Relaxed surfaces of TbMgRhIn3 (Pmma)

Miller indices refer to the conventional cell with roughly a = 8.4 Å, b = 4.3 Å, c = 7.4 Å. A slab's termination, or an adsorbate's site, needn't be the most stable one. Unless it was free, the lattice is the bulk crystal's, which may come from another functional.

A (211) slab (18 In, 6 Mg, 6 Rh and 6 Tb atoms), relaxed in RPBE:
36
Lattice="8.5998 0 0 -4.3333 11.3672 0 0 0 22.6981" pbc="T T F"
In 0.812 4.194 7.611
Rh -0.702 1.991 7.944
In 5.071 1.365 8.124
In 3.053 10.628 8.118
Mg 6.366 4.191 8.314
In -0.747 6.829 8.417
Mg 0.017 9.768 8.406
Tb 2.64 7.269 8.506
In -3.012 8.977 8.669
Tb 1.675 1.093 8.952
In 3.404 4.069 9.26
Rh 5.114 6.327 9.359
In 7.332 1.748 10.528
Rh 1.369 10.836 10.569
Tb 0.509 4.756 11.126
In 0.869 8.13 11.077
In -1.409 10.319 11.223
Mg 4.333 1.659 11.349
Mg -2.133 7.342 11.349
In 5.742 4.365 11.475
In 3.465 6.554 11.621
Tb 3.824 9.929 11.572
Rh 2.964 3.849 12.129
In 1.335 1.569 12.17
Rh -0.781 8.358 13.339
In 0.929 10.616 13.438
Tb 6.992 2.224 13.746
In -1.255 5.708 14.03
Tb 1.693 7.416 14.193
Mg 4.317 4.917 14.292
In 5.08 7.855 14.281
Mg -2.032 10.494 14.384
In 3.595 1.953 14.575
In 1.281 4.056 14.58
Rh 0.769 1.326 14.754
In 3.521 10.491 15.087

A (211) slab with C added as an adsorbate (1 C, 18 In, 6 Mg, 6 Rh and 6 Tb atoms), relaxed in RPBE with the first 22 atoms held:
37
Lattice="8.5998 0 0 4.2665 11.3672 0 0 0 22.6981" pbc="T T F"
In 9.412 4.194 6.361
Rh 7.897 1.991 6.694
In 5.071 1.365 6.874
In 11.652 10.628 6.868
Mg 6.366 4.191 7.064
In 7.853 6.829 7.167
Mg 8.616 9.768 7.156
Tb 11.24 7.269 7.256
In 5.588 8.977 7.419
Tb 1.675 1.093 7.702
In 3.404 4.069 8.01
Rh 5.114 6.327 8.109
In 7.332 1.748 9.278
Rh 9.969 10.836 9.319
In 9.469 8.13 9.827
Tb 9.109 4.756 9.876
In 7.191 10.319 9.973
Mg 4.333 1.659 10.099
Mg 6.467 7.342 10.099
In 5.742 4.365 10.225
Tb 3.824 9.929 10.322
In 3.465 6.554 10.371
Rh 3 3.853 10.863
In 1.37 1.565 10.994
Rh 7.774 8.464 12.087
In 9.619 10.655 12.137
Tb 7.101 2.445 12.497
C 11.754 9.347 12.556
In 7.414 5.797 12.752
In 5.134 7.995 12.918
Mg 4.399 5.023 13.02
Tb 10.395 7.535 12.962
Mg 6.704 10.646 13.225
In 9.995 4.223 13.27
In 3.788 2.07 13.373
Rh 1.033 1.572 13.64
In 12.217 10.966 14.035

A (211) slab with C added as an adsorbate (1 C, 18 In, 6 Mg, 6 Rh and 6 Tb atoms), relaxed in RPBE with the first 22 atoms held:
37
Lattice="8.5998 0 0 4.2665 11.3672 0 0 0 22.6981" pbc="T T F"
In 9.412 4.194 6.361
Rh 7.897 1.991 6.694
In 5.071 1.365 6.874
In 11.652 10.628 6.868
Mg 6.366 4.191 7.064
In 7.853 6.829 7.167
Mg 8.616 9.768 7.156
Tb 11.24 7.269 7.256
In 5.588 8.977 7.419
Tb 1.675 1.093 7.702
In 3.404 4.069 8.01
Rh 5.114 6.327 8.109
In 7.332 1.748 9.278
Rh 9.969 10.836 9.319
In 9.469 8.13 9.827
Tb 9.109 4.756 9.876
In 7.191 10.319 9.973
Mg 4.333 1.659 10.099
Mg 6.467 7.342 10.099
In 5.742 4.365 10.225
Tb 3.824 9.929 10.322
In 3.465 6.554 10.371
In 1.376 1.572 10.784
Rh 2.963 3.843 11.008
Rh 7.758 8.512 12.071
In 9.517 10.717 12.184
Tb 7.095 2.169 12.528
In 7.387 5.802 12.748
Tb 10.274 7.59 12.98
In 5.126 7.926 12.953
Mg 4.411 5.002 13.061
Mg 6.397 10.64 13.174
In 4 2.026 13.3
Rh 1.324 1.799 13.38
In 9.987 4.443 13.414
C 8.639 0.606 13.867
In 11.78 10.108 14.248

A (211) slab with C added as an adsorbate (1 C, 18 In, 6 Mg, 6 Rh and 6 Tb atoms), relaxed in RPBE with the first 22 atoms held:
37
Lattice="8.5998 0 0 4.2665 11.3672 0 0 0 22.6981" pbc="T T F"
In 9.412 4.194 6.361
Rh 7.897 1.991 6.694
In 5.071 1.365 6.874
In 11.652 10.628 6.868
Mg 6.366 4.191 7.064
In 7.853 6.829 7.167
Mg 8.616 9.768 7.156
Tb 11.24 7.269 7.256
In 5.588 8.977 7.419
Tb 1.675 1.093 7.702
In 3.404 4.069 8.01
Rh 5.114 6.327 8.109
In 7.332 1.748 9.278
Rh 9.969 10.836 9.319
In 9.469 8.13 9.827
Tb 9.109 4.756 9.876
In 7.191 10.319 9.973
Mg 4.333 1.659 10.099
Mg 6.467 7.342 10.099
In 5.742 4.365 10.225
Tb 3.824 9.929 10.322
In 3.465 6.554 10.371
Rh 2.976 3.834 10.845
In 1.322 1.606 10.945
Rh 7.834 8.515 12.074
In 9.381 10.809 12.221
Tb 7.021 2.466 12.459
In 7.571 5.841 12.691
C 3.766 9.383 12.69
Mg 6.066 10.53 12.887
Mg 4.384 4.948 13.012
In 5.299 7.715 13.013
Tb 10.636 7.791 12.975
In 3.616 2.014 13.315
In 10.034 4.316 13.329
Rh 0.842 1.642 13.576
In 11.872 11.106 14.08

A (211) slab with C added as an adsorbate (1 C, 18 In, 6 Mg, 6 Rh and 6 Tb atoms), relaxed in RPBE with the first 22 atoms held:
37
Lattice="8.5998 0 0 4.2665 11.3672 0 0 0 22.6981" pbc="T T F"
In 9.412 4.194 6.361
Rh 7.897 1.991 6.694
In 5.071 1.365 6.874
In 11.652 10.628 6.868
Mg 6.366 4.191 7.064
In 7.853 6.829 7.167
Mg 8.616 9.768 7.156
Tb 11.24 7.269 7.256
In 5.588 8.977 7.419
Tb 1.675 1.093 7.702
In 3.404 4.069 8.01
Rh 5.114 6.327 8.109
In 7.332 1.748 9.278
Rh 9.969 10.836 9.319
In 9.469 8.13 9.827
Tb 9.109 4.756 9.876
In 7.191 10.319 9.973
Mg 4.333 1.659 10.099
Mg 6.467 7.342 10.099
In 5.742 4.365 10.225
Tb 3.824 9.929 10.322
In 3.465 6.554 10.371
Rh 2.99 3.772 10.809
In 1.297 1.552 10.923
C 2.072 5.284 11.842
Rh 7.721 8.365 12.074
In 9.509 10.55 12.177
Tb 6.898 2.167 12.502
In 7.186 5.712 12.792
Tb 10.197 7.266 12.974
Mg 4.103 4.937 13.058
In 5.011 7.855 13.051
Mg 6.524 10.491 13.128
In 3.522 1.973 13.245
Rh 0.695 1.284 13.504
In 9.65 3.973 13.65
In 12.068 10.453 13.866

A (211) slab (24 In, 8 Mg, 8 Rh and 8 Tb atoms), relaxed in RPBE:
48
Lattice="8.5998 0 0 -4.3333 11.3672 0 0 0 25.5094" pbc="T T F"
In 0.86 4.339 7.566
In 5.148 1.482 8.037
Rh -0.63 2.172 8.061
In 3.108 10.802 8.13
Mg 6.384 4.313 8.316
Mg -0.013 9.889 8.375
In -0.739 6.956 8.487
Tb 2.637 7.408 8.597
In -3.007 9.055 8.649
Tb 1.711 1.206 8.991
In 3.438 4.168 9.207
Rh 5.129 6.423 9.426
Rh 1.381 10.791 10.488
In 7.314 1.71 10.622
Tb 0.443 4.65 10.941
Mg 4.337 1.639 11.214
In 0.872 8.13 11.215
In -1.44 10.349 11.18
In 5.746 4.379 11.422
Mg -2.089 7.392 11.393
Tb 3.847 9.858 11.599
In 3.385 6.5 11.657
Rh 2.972 3.746 12.05
In 1.234 1.541 12.27
In 0.966 10.717 13.239
Rh -0.771 8.511 13.46
Tb 6.953 2.4 13.91
In -1.185 5.757 13.853
Mg 4.289 4.866 14.116
In 5.054 7.879 14.087
In 3.64 1.908 14.329
In 1.328 4.128 14.295
Mg -2.137 10.618 14.296
Tb 1.757 7.607 14.569
In 3.486 10.547 14.888
Rh 0.819 1.466 15.021
Rh 5.671 5.835 16.083
In -1.237 8.09 16.303
Tb 0.489 11.051 16.519
In 5.207 3.203 16.86
Tb -0.437 4.85 16.913
In 2.94 5.301 17.022
Mg 2.213 2.369 17.135
Mg 4.416 7.944 17.194
In 7.692 1.455 17.38
Rh 2.83 10.085 17.448
In -2.948 10.776 17.472
In 1.34 7.919 17.944

A (211) slab with O added as an adsorbate (24 In, 8 Mg, 1 O, 8 Rh and 8 Tb atoms), relaxed in RPBE with the first 24 atoms held:
49
Lattice="8.5998 0 0 4.2665 11.3672 0 0 0 25.5094" pbc="T T F"
In 9.46 4.339 6.316
In 5.148 1.482 6.787
Rh 7.97 2.172 6.811
In 11.707 10.802 6.88
Mg 6.384 4.313 7.066
Mg 8.587 9.889 7.125
In 7.86 6.956 7.237
Tb 11.236 7.408 7.347
In 5.593 9.055 7.399
Tb 1.711 1.206 7.741
In 3.438 4.168 7.957
Rh 5.129 6.423 8.176
Rh 9.981 10.791 9.238
In 7.314 1.71 9.372
Tb 9.043 4.65 9.691
In 7.16 10.349 9.93
Mg 4.337 1.639 9.964
In 9.472 8.13 9.965
Mg 6.511 7.392 10.143
In 5.746 4.379 10.172
Tb 3.847 9.858 10.349
In 3.385 6.5 10.407
Rh 2.972 3.746 10.8
In 1.234 1.541 11.02
In 9.563 10.72 11.992
Rh 7.813 8.513 12.21
Tb 6.964 2.409 12.645
In 7.384 5.766 12.646
In 5.037 7.888 12.841
Mg 4.306 4.876 12.862
In 9.922 4.164 12.993
Mg 6.46 10.633 13.036
In 3.639 1.941 13.095
Tb 10.32 7.625 13.342
In 12.091 10.551 13.618
Rh 0.857 1.507 13.796
Rh 5.621 5.873 14.867
In 7.349 8.112 15.058
Tb 9.04 11.128 15.271
In 5.227 3.247 15.615
In 2.991 5.538 15.704
Tb 8.382 4.8 15.769
In 7.636 1.463 15.966
Mg 2.229 2.419 16.011
Mg 4.47 8.074 15.985
Rh 11.454 10.18 16.188
In 5.679 10.851 16.22
O 10.142 4.125 16.723
In 9.925 8.098 16.685

A (211) slab with O added as an adsorbate (24 In, 8 Mg, 1 O, 8 Rh and 8 Tb atoms), relaxed in RPBE with the first 24 atoms held:
49
Lattice="8.5998 0 0 4.2665 11.3672 0 0 0 25.5094" pbc="T T F"
In 9.46 4.339 6.316
In 5.148 1.482 6.787
Rh 7.97 2.172 6.811
In 11.707 10.802 6.88
Mg 6.384 4.313 7.066
Mg 8.587 9.889 7.125
In 7.86 6.956 7.237
Tb 11.236 7.408 7.347
In 5.593 9.055 7.399
Tb 1.711 1.206 7.741
In 3.438 4.168 7.957
Rh 5.129 6.423 8.176
Rh 9.981 10.791 9.238
In 7.314 1.71 9.372
Tb 9.043 4.65 9.691
In 7.16 10.349 9.93
Mg 4.337 1.639 9.964
In 9.472 8.13 9.965
Mg 6.511 7.392 10.143
In 5.746 4.379 10.172
Tb 3.847 9.858 10.349
In 3.385 6.5 10.407
Rh 2.972 3.746 10.8
In 1.234 1.541 11.02
In 9.573 10.741 11.982
Rh 7.834 8.511 12.195
In 7.452 5.762 12.607
Tb 6.961 2.426 12.723
Mg 4.334 4.916 12.844
In 5.071 7.907 12.807
Mg 6.508 10.648 13.004
In 3.622 1.977 13.097
In 9.933 4.129 13.074
Tb 10.351 7.621 13.274
In 12.111 10.525 13.576
Rh 0.832 1.436 13.808
Rh 5.728 6.018 14.793
In 7.424 8.28 15.086
Tb 9.154 11.235 15.238
In 5.176 3.384 15.563
In 3.096 5.56 15.668
Tb 8.37 5.043 15.852
Mg 4.52 8.16 15.942
Mg 2.031 2.652 16.026
In 5.777 10.968 16.084
Rh 11.591 10.348 16.169
In 7.612 1.651 16.279
In 10.073 8.219 16.693
O 8.948 3.328 16.919

A (211) slab (24 In, 8 Mg, 8 Rh and 8 Tb atoms), relaxed in RPBE with the first 24 atoms held:
48
Lattice="8.5998 0 0 4.2665 11.3672 0 0 0 25.5094" pbc="T T F"
In 9.46 4.339 6.316
In 5.148 1.482 6.787
Rh 7.97 2.172 6.811
In 11.707 10.802 6.88
Mg 6.384 4.313 7.066
Mg 8.587 9.889 7.125
In 7.86 6.956 7.237
Tb 11.236 7.408 7.347
In 5.593 9.055 7.399
Tb 1.711 1.206 7.741
In 3.438 4.168 7.957
Rh 5.129 6.423 8.176
Rh 9.981 10.791 9.238
In 7.314 1.71 9.372
Tb 9.043 4.65 9.691
In 7.16 10.349 9.93
Mg 4.337 1.639 9.964
In 9.472 8.13 9.965
Mg 6.511 7.392 10.143
In 5.746 4.379 10.172
Tb 3.847 9.858 10.349
In 3.385 6.5 10.407
Rh 2.972 3.746 10.8
In 1.234 1.541 11.02
In 9.571 10.727 11.99
Rh 7.83 8.519 12.205
In 7.415 5.765 12.604
Tb 6.955 2.407 12.66
In 5.058 7.884 12.837
Mg 4.296 4.871 12.867
In 9.934 4.138 13.045
Mg 6.468 10.627 13.05
In 3.648 1.91 13.077
Tb 10.357 7.62 13.309
In 12.092 10.556 13.643
Rh 0.827 1.479 13.774
Rh 5.676 5.846 14.836
In 7.366 8.106 15.052
Tb 9.095 11.068 15.269
In 5.214 3.215 15.616
Tb 8.173 4.869 15.66
In 2.949 5.316 15.77
Mg 2.225 2.38 15.887
Mg 4.425 7.961 15.944
In 7.703 1.469 16.139
Rh 11.447 10.103 16.205
In 5.674 10.791 16.235
In 9.953 7.936 16.681

A (211) slab with O2H added as an adsorbate (1 H, 24 In, 8 Mg, 2 O, 8 Rh and 8 Tb atoms), relaxed in RPBE with the first 24 atoms held:
51
Lattice="8.5998 0 0 4.2665 11.3672 0 0 0 25.5094" pbc="T T F"
In 9.46 4.339 6.316
In 5.148 1.482 6.787
Rh 7.97 2.172 6.811
In 11.707 10.802 6.88
Mg 6.384 4.313 7.066
Mg 8.587 9.889 7.125
In 7.86 6.956 7.237
Tb 11.236 7.408 7.347
In 5.593 9.055 7.399
Tb 1.711 1.206 7.741
In 3.438 4.168 7.957
Rh 5.129 6.423 8.176
Rh 9.981 10.791 9.238
In 7.314 1.71 9.372
Tb 9.043 4.65 9.691
In 7.16 10.349 9.93
Mg 4.337 1.639 9.964
In 9.472 8.13 9.965
Mg 6.511 7.392 10.143
In 5.746 4.379 10.172
Tb 3.847 9.858 10.349
In 3.385 6.5 10.407
Rh 2.972 3.746 10.8
In 1.234 1.541 11.02
In 9.562 10.732 11.978
Rh 7.826 8.495 12.193
Tb 6.938 2.397 12.68
In 7.437 5.749 12.715
In 5.06 7.912 12.811
Mg 4.31 4.938 12.869
Mg 6.515 10.647 12.981
In 3.602 1.997 13.088
In 9.888 4.126 13.111
Tb 10.323 7.571 13.253
In 12.101 10.491 13.537
Rh 0.816 1.412 13.798
Rh 5.696 6.096 14.835
In 7.456 8.334 15.051
Tb 9.181 11.296 15.207
In 5.134 3.47 15.561
In 3.05 5.667 15.697
Mg 1.944 2.819 15.931
Mg 4.573 8.233 16.018
In 5.834 11.048 16.042
Rh 11.679 10.483 16.135
In 7.606 1.79 16.165
Tb 8.131 5.348 16.706
In 10.143 8.384 16.672
O 8.914 3.374 16.9
O 7.787 6.101 18.583
H 7.838 6.035 19.544

A (211) slab with O2H added as an adsorbate (1 H, 24 In, 8 Mg, 2 O, 8 Rh and 8 Tb atoms), relaxed in RPBE with the first 24 atoms held:
51
Lattice="8.5998 0 0 4.2665 11.3672 0 0 0 25.5094" pbc="T T F"
In 9.46 4.339 6.316
In 5.148 1.482 6.787
Rh 7.97 2.172 6.811
In 11.707 10.802 6.88
Mg 6.384 4.313 7.066
Mg 8.587 9.889 7.125
In 7.86 6.956 7.237
Tb 11.236 7.408 7.347
In 5.593 9.055 7.399
Tb 1.711 1.206 7.741
In 3.438 4.168 7.957
Rh 5.129 6.423 8.176
Rh 9.981 10.791 9.238
In 7.314 1.71 9.372
Tb 9.043 4.65 9.691
In 7.16 10.349 9.93
Mg 4.337 1.639 9.964
In 9.472 8.13 9.965
Mg 6.511 7.392 10.143
In 5.746 4.379 10.172
Tb 3.847 9.858 10.349
In 3.385 6.5 10.407
Rh 2.972 3.746 10.8
In 1.234 1.541 11.02
In 9.594 10.695 12.002
Rh 7.816 8.519 12.213
In 7.403 5.763 12.606
Tb 7.004 2.42 12.661
In 4.977 7.903 12.784
Mg 4.249 4.931 12.877
In 3.677 1.969 13.015
Mg 6.481 10.67 12.995
In 9.928 4.167 13.089
Tb 10.218 7.592 13.666
In 12.111 10.538 13.683
Rh 0.892 1.477 13.79
Rh 5.648 6.023 14.779
In 7.214 8.359 15.001
Tb 9.142 11.265 15.25
In 5.344 3.31 15.464
O 9.184 7.148 15.511
Mg 2.34 2.482 15.823
In 7.737 1.605 16.007
Tb 8.28 5.194 16.006
In 3.219 5.334 16.009
Mg 4.404 8.082 16.034
Rh 11.545 10.311 16.283
In 5.73 10.932 16.352
In 10.001 8.468 17.354
O 8.19 5.207 18.052
H 8.03 5.139 18.999

A (211) slab with O2H added as an adsorbate (1 H, 24 In, 8 Mg, 2 O, 8 Rh and 8 Tb atoms), relaxed in RPBE with the first 24 atoms held:
51
Lattice="8.5998 0 0 4.2665 11.3672 0 0 0 25.5094" pbc="T T F"
In 9.46 4.339 6.316
In 5.148 1.482 6.787
Rh 7.97 2.172 6.811
In 11.707 10.802 6.88
Mg 6.384 4.313 7.066
Mg 8.587 9.889 7.125
In 7.86 6.956 7.237
Tb 11.236 7.408 7.347
In 5.593 9.055 7.399
Tb 1.711 1.206 7.741
In 3.438 4.168 7.957
Rh 5.129 6.423 8.176
Rh 9.981 10.791 9.238
In 7.314 1.71 9.372
Tb 9.043 4.65 9.691
In 7.16 10.349 9.93
Mg 4.337 1.639 9.964
In 9.472 8.13 9.965
Mg 6.511 7.392 10.143
In 5.746 4.379 10.172
Tb 3.847 9.858 10.349
In 3.385 6.5 10.407
Rh 2.972 3.746 10.8
In 1.234 1.541 11.02
In 9.577 10.731 11.989
Rh 7.83 8.528 12.2
In 7.432 5.771 12.644
Tb 6.965 2.414 12.656
Mg 4.297 4.888 12.85
In 5.045 7.899 12.833
Mg 6.473 10.637 13.042
In 3.654 1.928 13.054
In 9.923 4.153 13.067
Tb 10.334 7.613 13.356
In 12.098 10.559 13.624
Rh 0.84 1.489 13.777
Rh 5.648 5.902 14.812
In 7.372 8.138 15.03
Tb 9.102 11.114 15.254
In 5.222 3.252 15.567
In 2.982 5.366 15.716
Mg 2.269 2.395 15.863
Tb 8.171 4.924 15.934
Mg 4.456 8.009 15.97
In 7.713 1.491 16.1
Rh 11.495 10.172 16.202
In 5.713 10.819 16.235
In 9.985 8.049 16.654
O 8.223 5.524 17.976
O 9.087 6.517 18.629
H 8.44 6.943 19.225

A (211) slab with H added as an adsorbate (1 H, 18 In, 6 Mg, 6 Rh and 6 Tb atoms), relaxed in RPBE with the first 22 atoms held:
37
Lattice="8.5998 0 0 4.2665 11.3672 0 0 0 22.6981" pbc="T T F"
In 9.412 4.194 6.361
Rh 7.897 1.991 6.694
In 5.071 1.365 6.874
In 11.652 10.628 6.868
Mg 6.366 4.191 7.064
In 7.853 6.829 7.167
Mg 8.616 9.768 7.156
Tb 11.24 7.269 7.256
In 5.588 8.977 7.419
Tb 1.675 1.093 7.702
In 3.404 4.069 8.01
Rh 5.114 6.327 8.109
In 7.332 1.748 9.278
Rh 9.969 10.836 9.319
In 9.469 8.13 9.827
Tb 9.109 4.756 9.876
In 7.191 10.319 9.973
Mg 4.333 1.659 10.099
Mg 6.467 7.342 10.099
In 5.742 4.365 10.225
Tb 3.824 9.929 10.322
In 3.465 6.554 10.371
Rh 2.96 3.846 10.896
In 1.324 1.566 10.97
Rh 7.825 8.382 12.084
In 9.547 10.642 12.187
Tb 6.913 2.258 12.498
In 7.358 5.724 12.774
Tb 10.303 7.445 12.945
In 5.115 7.857 13.027
Mg 4.343 4.91 13.052
Mg 6.615 10.518 13.198
In 3.602 1.922 13.329
In 9.904 4.108 13.31
Rh 0.788 1.413 13.604
In 12.189 10.513 13.77
H 8.141 2.111 14.465

A (211) slab with H added as an adsorbate (1 H, 18 In, 6 Mg, 6 Rh and 6 Tb atoms), relaxed in RPBE with the first 22 atoms held:
37
Lattice="8.5998 0 0 4.2665 11.3672 0 0 0 22.6981" pbc="T T F"
In 9.412 4.194 6.361
Rh 7.897 1.991 6.694
In 5.071 1.365 6.874
In 11.652 10.628 6.868
Mg 6.366 4.191 7.064
In 7.853 6.829 7.167
Mg 8.616 9.768 7.156
Tb 11.24 7.269 7.256
In 5.588 8.977 7.419
Tb 1.675 1.093 7.702
In 3.404 4.069 8.01
Rh 5.114 6.327 8.109
In 7.332 1.748 9.278
Rh 9.969 10.836 9.319
In 9.469 8.13 9.827
Tb 9.109 4.756 9.876
In 7.191 10.319 9.973
Mg 4.333 1.659 10.099
Mg 6.467 7.342 10.099
In 5.742 4.365 10.225
Tb 3.824 9.929 10.322
In 3.465 6.554 10.371
In 1.324 1.544 10.944
Rh 2.964 3.854 10.921
Rh 7.845 8.366 12.095
In 9.567 10.652 12.173
Tb 6.949 2.284 12.478
In 7.36 5.727 12.78
Tb 10.3 7.44 12.942
In 5.096 7.895 13.016
Mg 4.35 4.954 13.057
In 3.759 1.985 13.324
In 9.863 4.032 13.295
Mg 6.713 10.46 13.301
Rh 1.07 1.313 13.59
In 12.202 10.622 13.736
H 1.938 0.514 14.773

A (211) slab with OH added as an adsorbate (1 H, 18 In, 6 Mg, 1 O, 6 Rh and 6 Tb atoms), relaxed in RPBE with the first 22 atoms held:
38
Lattice="8.5998 0 0 4.2665 11.3672 0 0 0 22.6981" pbc="T T F"
In 9.412 4.194 6.361
Rh 7.897 1.991 6.694
In 5.071 1.365 6.874
In 11.652 10.628 6.868
Mg 6.366 4.191 7.064
In 7.853 6.829 7.167
Mg 8.616 9.768 7.156
Tb 11.24 7.269 7.256
In 5.588 8.977 7.419
Tb 1.675 1.093 7.702
In 3.404 4.069 8.01
Rh 5.114 6.327 8.109
In 7.332 1.748 9.278
Rh 9.969 10.836 9.319
In 9.469 8.13 9.827
Tb 9.109 4.756 9.876
In 7.191 10.319 9.973
Mg 4.333 1.659 10.099
Mg 6.467 7.342 10.099
In 5.742 4.365 10.225
Tb 3.824 9.929 10.322
In 3.465 6.554 10.371
In 1.329 1.53 10.909
Rh 2.969 3.869 10.97
Rh 7.86 8.403 12.08
In 9.55 10.654 12.197
Tb 6.921 2.216 12.497
In 7.292 5.758 12.788
In 5.196 8.032 12.839
Tb 10.423 7.45 12.998
In 9.716 3.969 13.107
Mg 4.255 4.98 13.171
Mg 6.653 10.578 13.167
In 3.588 1.998 13.333
Rh 0.76 1.317 13.506
In 12.128 10.505 13.88
O 2.867 5.976 14.387
H 2.914 5.919 15.354

A (211) slab with OH added as an adsorbate (1 H, 18 In, 6 Mg, 1 O, 6 Rh and 6 Tb atoms), relaxed in RPBE with the first 22 atoms held:
38
Lattice="8.5998 0 0 4.2665 11.3672 0 0 0 22.6981" pbc="T T F"
In 9.412 4.194 6.361
Rh 7.897 1.991 6.694
In 5.071 1.365 6.874
In 11.652 10.628 6.868
Mg 6.366 4.191 7.064
In 7.853 6.829 7.167
Mg 8.616 9.768 7.156
Tb 11.24 7.269 7.256
In 5.588 8.977 7.419
Tb 1.675 1.093 7.702
In 3.404 4.069 8.01
Rh 5.114 6.327 8.109
In 7.332 1.748 9.278
Rh 9.969 10.836 9.319
In 9.469 8.13 9.827
Tb 9.109 4.756 9.876
In 7.191 10.319 9.973
Mg 4.333 1.659 10.099
Mg 6.467 7.342 10.099
In 5.742 4.365 10.225
Tb 3.824 9.929 10.322
In 3.465 6.554 10.371
In 1.342 1.562 10.915
Rh 2.979 3.858 10.875
Rh 7.797 8.419 12.056
In 9.554 10.646 12.169
Tb 7.003 2.269 12.483
In 7.36 5.765 12.737
Mg 4.362 4.939 13.014
In 5.1 7.911 12.964
In 9.901 4.082 13.237
Mg 6.621 10.536 13.179
In 3.655 1.976 13.342
Tb 10.27 7.532 13.361
Rh 0.845 1.395 13.513
In 12.178 10.608 13.81
O 10.122 7.741 15.373
H 9.996 7.859 16.321

A (211) slab with OH added as an adsorbate (1 H, 18 In, 6 Mg, 1 O, 6 Rh and 6 Tb atoms), relaxed in RPBE with the first 22 atoms held:
38
Lattice="8.5998 0 0 4.2665 11.3672 0 0 0 22.6981" pbc="T T F"
In 9.412 4.194 6.361
Rh 7.897 1.991 6.694
In 5.071 1.365 6.874
In 11.652 10.628 6.868
Mg 6.366 4.191 7.064
In 7.853 6.829 7.167
Mg 8.616 9.768 7.156
Tb 11.24 7.269 7.256
In 5.588 8.977 7.419
Tb 1.675 1.093 7.702
In 3.404 4.069 8.01
Rh 5.114 6.327 8.109
In 7.332 1.748 9.278
Rh 9.969 10.836 9.319
In 9.469 8.13 9.827
Tb 9.109 4.756 9.876
In 7.191 10.319 9.973
Mg 4.333 1.659 10.099
Mg 6.467 7.342 10.099
In 5.742 4.365 10.225
Tb 3.824 9.929 10.322
In 3.465 6.554 10.371
In 1.343 1.571 10.948
Rh 2.976 3.855 10.856
Rh 7.837 8.381 12.074
In 9.541 10.654 12.124
Tb 6.994 2.234 12.496
In 7.376 5.725 12.756
In 5.144 7.877 12.929
Mg 4.341 4.92 13.013
Tb 10.316 7.538 13.206
Mg 6.606 10.516 13.152
In 3.617 1.958 13.342
In 9.907 4.06 13.275
Rh 0.789 1.347 13.557
In 12.133 10.511 13.838
O 10.726 8.734 14.974
H 10.075 9.177 15.54

A (311) slab (30 In, 10 Mg, 10 Rh and 10 Tb atoms), relaxed in r2SCAN+rVV10 with the first 22 atoms held:
60
Lattice="8.4151 0 0 -1.9952 13.7803 0 0 0 26.1" pbc="T T F"
Mg 0 2.505 11.004
In 5.404 1.671 11.06
Rh 2.974 12.718 11.097
In 5.151 8.214 11.322
In 0.701 5.391 11.427
Tb 5.916 4.922 11.781
Mg 2.14 7.933 12.109
Tb 6.779 10.945 12.437
In 3.579 10.476 12.791
In -0.871 7.653 12.896
Rh 1.306 3.149 13.121
In 0.871 0.416 13.159
Mg 4.28 13.362 13.214
Rh 0.834 9.794 13.307
In 1.269 12.528 13.269
In 3.011 5.291 13.531
In 6.976 2.467 13.636
Tb 3.776 1.998 13.991
Mg 0 5.01 14.319
Tb 4.64 8.021 14.646
In 1.439 7.552 15.001
In 5.404 4.729 15.106
Mg 0.075 0.005 7.72
In 1.438 2.605 8.156
Tb 4.759 3.176 8.346
In 3.304 13.754 8.536
Mg 2.163 5.454 8.607
In 5.203 6.361 8.639
In 7.652 4.651 8.746
Rh 7.17 1.942 8.891
Rh 5.761 9.004 8.896
In 2.965 8.292 9.04
In -1.144 11.206 8.958
Tb -0.365 7.937 9.688
Mg 4.228 10.924 9.677
Tb 2.493 0.113 10.279
In 1.275 10.628 10.61
In 5.697 13.391 10.553
Rh 3.469 6.02 10.894
In 2.979 3.336 10.967
In 5.129 11.255 15.275
Rh 7.569 0.225 15.35
In -0.843 9.599 15.447
Mg 2.107 10.449 15.409
Rh 7.086 6.921 15.539
In 0.838 2.322 15.814
Tb -0.374 12.809 16.077
In 2.826 13.292 16.109
Tb 2.5 5.035 16.743
Mg 6.351 2.021 16.761
In 3.306 1.806 17.357
In 7.594 4.641 17.397
Rh 4.814 3.941 17.531
Rh 3.461 10.896 17.46
In 2.912 8.231 17.697
In 5.375 6.572 17.809
Mg 0.006 7.479 17.804
In 5.298 12.888 17.874
Tb 5.83 9.741 18.052
In 0.847 10.436 18.213

A (212) slab (30 In, 10 Mg, 10 Rh and 10 Tb atoms), relaxed in r2SCAN+rVV10 with the first 23 atoms held:
60
Lattice="11.0383 0 0 4.7839 10.0972 0 0 0 26.618" pbc="T T F"
Tb 12.851 6.696 11.876
In 10.516 9.12 12.031
In 11.226 3.906 12.288
Rh 9.95 1.332 12.365
In 3.296 3.744 12.539
Mg 1.471 1.207 12.558
Mg 9.382 6.256 12.558
In 4.429 8.768 12.577
Rh 4.029 1.083 12.751
In 7.537 8.606 12.828
In 8.247 3.392 13.084
Tb 5.912 5.816 13.24
Tb 8.067 0.165 14.175
In 5.732 2.589 14.33
In 11.226 7.473 14.587
Rh 9.95 4.899 14.664
In 14.334 7.311 14.838
In 10.684 2.238 14.876
Mg 12.509 4.774 14.857
Mg 9.382 9.823 14.857
Rh 4.029 4.65 15.05
In 2.753 2.076 15.127
In 8.247 6.959 15.383
Mg 6.237 4.145 7.539
In 4.749 6.693 7.601
In 8.19 6.595 7.876
Mg 14.017 9.212 7.889
In 7.608 1.481 7.989
In 4.551 1.645 7.973
Rh 3.717 4.155 8.118
Rh 8.627 3.98 8.321
In 13.012 6.281 8.377
Tb 10.802 8.746 8.799
Tb 1.946 3.105 9.665
In 10.555 5.451 9.671
In 0.19 0.322 9.892
Mg 6.27 7.801 10.106
Rh 14.711 7.917 10.053
In 3.322 0.132 10.185
Mg 9.47 2.618 10.203
In 4.472 5.296 10.383
Rh 8.848 7.579 10.398
In 7.529 5.051 10.509
In 13.025 9.972 10.8
Tb 5.919 2.287 10.935
Tb 5.82 9.336 15.437
Tb 8.079 3.756 16.397
In 5.751 6.052 16.786
Rh 9.913 8.567 16.951
In 6.458 0.955 17.102
Rh 4.144 8.236 17.238
In 9.519 0.868 17.318
Mg 4.651 3.323 17.321
In 10.596 5.861 17.303
Mg 12.524 8.384 17.403
In 2.832 5.732 17.53
Tb 12.094 2.969 17.595
In 3.516 0.604 17.761
Tb 7.966 7.577 18.423
In 5.612 9.871 18.696
